Relaxed crystal structures

BiNb3O9 (P21/m), relaxed in HSE06:
{"group": "P2_1/m", "cell": {"a": 5.372, "b": 7.534, "c": 8.266, "beta": 92.34}, "sites": [["Bi", "2e", 0.05, 0.25, 0.4432], ["Nb", "2a", 0, 0, 0], ["Nb", "4f", 0.474, 0.0059, 0.6999], ["O", "2e", 0.0815, 0.25, 0.9851], ["O", "2e", 0.3505, 0.25, 0.6582], ["O", "2e", 0.4354, 0.25, 0.3139], ["O", "4f", 0.1613, 0.5539, 0.7917], ["O", "4f", 0.2649, 0.535, 0.4674], ["O", "4f", 0.3173, 0.5481, 0.1255]]}

Ta3SbO9 (P21/m), relaxed in HSE06:
{"group": "P2_1/m", "cell": {"a": 5.562, "b": 7.738, "c": 8.405, "beta": 93.33}, "sites": [["Sb", "2e", 0.1356, 0.25, 0.4579], ["Ta", "2a", 0, 0, 0], ["Ta", "4f", 0.4684, 0.0012, 0.6987], ["O", "2e", 0.0614, 0.25, 0.9966], ["O", "2e", 0.3764, 0.25, 0.658], ["O", "2e", 0.4404, 0.25, 0.3242], ["O", "4f", 0.1964, 0.5394, 0.8115], ["O", "4f", 0.2739, 0.5074, 0.4769], ["O", "4f", 0.2914, 0.5389, 0.1445]]}

La3YO3(O2)3 (P-1), relaxed in HSE06:
{"group": "P-1", "cell": {"a": 8.316, "b": 7.857, "c": 6.587, "alpha": 96.89, "beta": 90.37, "gamma": 121.21}, "sites": [["Y", "2i", 0.9022, 0.0481, 0.2742], ["La", "2i", 0.3904, 0.0447, 0.2717], ["La", "2i", 0.9069, 0.5563, 0.2714], ["La", "2i", 0.3801, 0.5439, 0.2238], ["O", "2i", 0.9214, 0.0937, 0.6126], ["O", "2i", 0.4275, 0.1076, 0.6488], ["O", "2i", 0.9192, 0.5926, 0.6445], ["O", "2i", 0.4232, 0.5713, 0.6345], ["O", "2i", 0.4427, 0.6303, 0.8535], ["O", "2i", 0.824, 0.853, 0.8995], ["O", "2i", 0.7808, 0.7335, 0.0643], ["O", "2i", 0.2692, 0.8364, 0.9186], ["O", "2i", 0.1954, 0.695, 1.0666]]}

LaAc3O3(O2)3 (P-1), relaxed in HSE06:
{"group": "P-1", "cell": {"a": 8.636, "b": 8.252, "c": 6.786, "alpha": 96.6, "beta": 90.02, "gamma": 121.22}, "sites": [["La", "2i", 0.9029, 0.0488, 0.2694], ["Ac", "2i", 0.3925, 0.045, 0.2683], ["Ac", "2i", 0.9066, 0.5552, 0.2697], ["Ac", "2i", 0.3885, 0.5506, 0.2284], ["O", "2i", 0.9218, 0.0955, 0.6207], ["O", "2i", 0.4275, 0.104, 0.6461], ["O", "2i", 0.9159, 0.5897, 0.6424], ["O", "2i", 0.4259, 0.5789, 0.6298], ["O", "2i", 0.4385, 0.6263, 0.8442], ["O", "2i", 0.813, 0.847, 0.9156], ["O", "2i", 0.7626, 0.7188, 0.065], ["O", "2i", 0.2683, 0.8254, 0.9249], ["O", "2i", 0.2021, 0.6919, 0.0719]]}

LaAc3O3(O2)3 (R3c), relaxed in HSE06:
{"group": "R3c", "cell": {"a": 12.458, "c": 8.901}, "sites": [["La", "6a", 0, 0, 0.06], ["Ac", "18b", 0.8641, 0.2164, 0.6865], ["O", "18b", 0.1336, 0.1668, 0.1936], ["O", "18b", 0.8986, 0.7507, 0.9267], ["O", "18b", 0.7939, 0.7582, 0.9853]]}

Ac4O3(O2)3 (R3c), no spin, relaxed in HSE06:
{"group": "R3c", "cell": {"a": 14.223, "c": 7.771}, "sites": [["Ac", "6a", 0, 0, 0.06], ["Ac", "18b", 0.8749, 0.216, 0.7031], ["O", "18b", 0.1355, 0.1877, 0.1729], ["O", "18b", 0.8896, 0.8648, 0.7978], ["O", "18b", 0.6507, 0.7376, 1.0734]]}

RbNb3O7(O2) (C2/m), relaxed in HSE06:
{"group": "C2/m", "cell": {"a": 22.721, "b": 3.774, "c": 9.112, "beta": 86.8}, "sites": [["Rb", "4i", 0.4868, 0, 0.2419], ["Nb", "4i", 0.2561, 0, 0.752], ["Nb", "4i", 0.3597, 0.5, 0.9219], ["Nb", "4i", 0.3605, 0.5, 0.5453], ["O", "4i", 0.284, 0.5, 0.7578], ["O", "4i", 0.3391, 0, 0.8961], ["O", "4i", 0.3335, 0, 0.5805], ["O", "4i", 0.4005, 0.5, 0.7231], ["O", "4i", 0.2909, 0.5, 0.0837], ["O", "4i", 0.295, 0.5, 0.3901], ["O", "4i", 0.4216, 0.5, 0.4235], ["O", "4i", 0.4034, 0.5, 0.0989], ["O", "4i", 0.4412, 0.5, -0.0329]]}

RbMo3O9 (C2), relaxed in HSE06:
{"group": "C2", "cell": {"a": 12.63, "b": 7.874, "c": 10.66, "beta": 104.56}, "sites": [["Rb", "2b", 0, 0.11, 0.5], ["Rb", "2b", 0, 0.6063, 0.5], ["Mo", "4c", 0.1249, 0.07, 0.0338], ["Mo", "4c", 0.1015, 0.568, 0.0569], ["Mo", "4c", 0.2099, 0.8563, 0.3248], ["O", "4c", 0.1281, 0.3566, 0.0765], ["O", "4c", 0.981, 1.1152, 0.1067], ["O", "4c", 0.1905, 1.0485, 0.2301], ["O", "4c", 0.2478, 1.1055, 0.9916], ["O", "4c", 0.1144, 0.8534, 0.031], ["O", "4c", -0.025, 0.6036, 0.12], ["O", "4c", 0.1863, 0.6632, 0.2333], ["O", "4c", 0.3419, 0.855, 0.4198], ["O", "4c", 0.1237, 0.8607, 0.4266]]}

LaAc3O3(O2)3 (C2/m), no spin, relaxed in HSE06:
{"group": "C2/m", "cell": {"a": 14.615, "b": 4.263, "c": 14.159, "beta": 111.26}, "sites": [["La", "4i", 0.1142, 0, 0.4596], ["Ac", "4i", 0.1233, 0, 0.9569], ["Ac", "4i", 0.3794, 0, 0.7805], ["Ac", "4i", 0.3817, 0, 0.2935], ["O", "4i", 0.0578, 0, 0.1081], ["O", "4i", 0.0708, 0, 0.6077], ["O", "4i", 0.1635, 0, 0.1503], ["O", "4i", 0.2123, 0, 0.8278], ["O", "4i", 0.2195, 0, 0.3397], ["O", "4i", 0.2838, 0, 0.9316], ["O", "4i", 0.2885, 0, 0.4444], ["O", "4i", 0.4328, 0, 0.1427], ["O", "4i", 0.4334, 0, 0.6355]]}

LaAc3O3(O2)3 (P-1), no spin, relaxed in HSE06:
{"group": "P-1", "cell": {"a": 8.593, "b": 8.235, "c": 7.554, "alpha": 81.39, "beta": 73.38, "gamma": 120.85}, "sites": [["La", "2i", 0.7737, 0.9181, 0.2568], ["Ac", "2i", 0.2582, 0.9101, 0.2672], ["Ac", "2i", 0.7716, 0.4196, 0.2687], ["Ac", "2i", 0.2684, 0.4285, 0.25], ["O", "2i", 0.1121, 0.2829, 0.6234], ["O", "2i", 0.5942, 0.271, 0.646], ["O", "2i", 0.1025, 0.7807, 0.6437], ["O", "2i", 0.6098, 0.7766, 0.6236], ["O", "2i", 0.5205, 0.706, 0.8378], ["O", "2i", 0.8527, 0.8912, 0.9235], ["O", "2i", 0.7285, 0.6839, 0.0619], ["O", "2i", 0.3006, 0.857, 0.9313], ["O", "2i", 0.1649, 0.6505, 0.0772]]}

RbTa3O7(O2) (C2/m), relaxed in HSE06:
{"group": "C2/m", "cell": {"a": 22.614, "b": 3.794, "c": 8.998, "beta": 87.28}, "sites": [["Rb", "4i", 0.4887, 0, 0.2263], ["Ta", "4i", 0.2581, 0, 0.7452], ["Ta", "4i", 0.3608, 0.5, 0.9297], ["Ta", "4i", 0.3605, 0.5, 0.5459], ["O", "4i", 0.2841, 0.5, 0.736], ["O", "4i", 0.3345, 0, 0.8982], ["O", "4i", 0.339, 0, 0.5818], ["O", "4i", 0.4008, 0.5, 0.7366], ["O", "4i", 0.2953, 0.5, 0.0974], ["O", "4i", 0.2894, 0.5, 0.4105], ["O", "4i", 0.4418, 0.5, 0.4697], ["O", "4i", 0.4002, 0.5, 0.3509], ["O", "4i", 0.4249, 0.5, 1.0314]]}

BaTe3O9 (P21/m), relaxed in HSE06:
{"group": "P2_1/m", "cell": {"a": 8.548, "b": 7.325, "c": 6.907, "beta": 104.36}, "sites": [["Ba", "2e", 0.2784, 0.25, 0.5109], ["Te", "4f", 0.1734, -0.0003, -0.0173], ["Te", "2e", 0.5432, 0.25, 0.1833], ["O", "4f", 0.0449, 0.048, 0.1776], ["O", "4f", 0.3564, 0.0547, 0.1854], ["O", "4f", 0.7279, 0.0423, 0.2287], ["O", "2e", 0.1521, 0.25, 0.8817], ["O", "2e", 0.7984, 0.25, 0.9323], ["O", "2e", 0.5674, 0.25, 0.4491]]}

RaTe3O9 (P21/m), relaxed in HSE06:
{"group": "P2_1/m", "cell": {"a": 8.463, "b": 7.352, "c": 7.171, "beta": 112.79}, "sites": [["Ra", "2e", 0.3421, 0.25, 0.5444], ["Te", "4f", 0.1746, 0.0001, -0.0112], ["Te", "2e", 0.5685, 0.25, 0.1858], ["O", "4f", 0.0645, 0.0468, 0.18], ["O", "4f", 0.3863, 0.0461, 0.2006], ["O", "4f", 0.7482, 0.041, 0.2219], ["O", "2e", 0.1504, 0.25, 0.8967], ["O", "2e", 0.7851, 0.25, 0.9285], ["O", "2e", 0.6306, 0.25, 0.4556]]}

BaTe3O9 (P21/m), relaxed in HSE06:
{"group": "P2_1/m", "cell": {"a": 8.498, "b": 7.352, "c": 7.236, "beta": 122.94}, "sites": [["Ba", "2e", 0.3395, 0.25, 0.561], ["Te", "4f", 0.1806, 0.0016, -0.0004], ["Te", "2e", 0.6259, 0.25, 0.2467], ["O", "4f", 0.0886, 0.0451, 0.195], ["O", "4f", 0.4227, 0.0537, 0.2444], ["O", "4f", 0.7899, 0.051, 0.2366], ["O", "2e", 0.1245, 0.25, 0.8968], ["O", "2e", 0.7723, 0.25, 0.8981], ["O", "2e", 0.4732, 0.25, 0.9551]]}

BaTe3O9 (Pnma), relaxed in HSE06:
{"group": "Pnma", "cell": {"a": 16.756, "b": 7.333, "c": 6.701}, "sites": [["Ba", "4c", 0.0958, 0.25, 0.4688], ["Te", "8d", 0.0907, -0.0035, -0.0365], ["Te", "4c", 0.2674, 0.25, 0.1596], ["O", "8d", 0.0116, 0.0436, 0.1757], ["O", "8d", 0.1698, 0.0566, 0.1466], ["O", "8d", 0.8566, 0.0483, 0.2806], ["O", "4c", 0.084, 0.25, 0.8695], ["O", "4c", 0.9074, 0.25, 0.9456], ["O", "4c", 0.2434, 0.25, 0.4206]]}
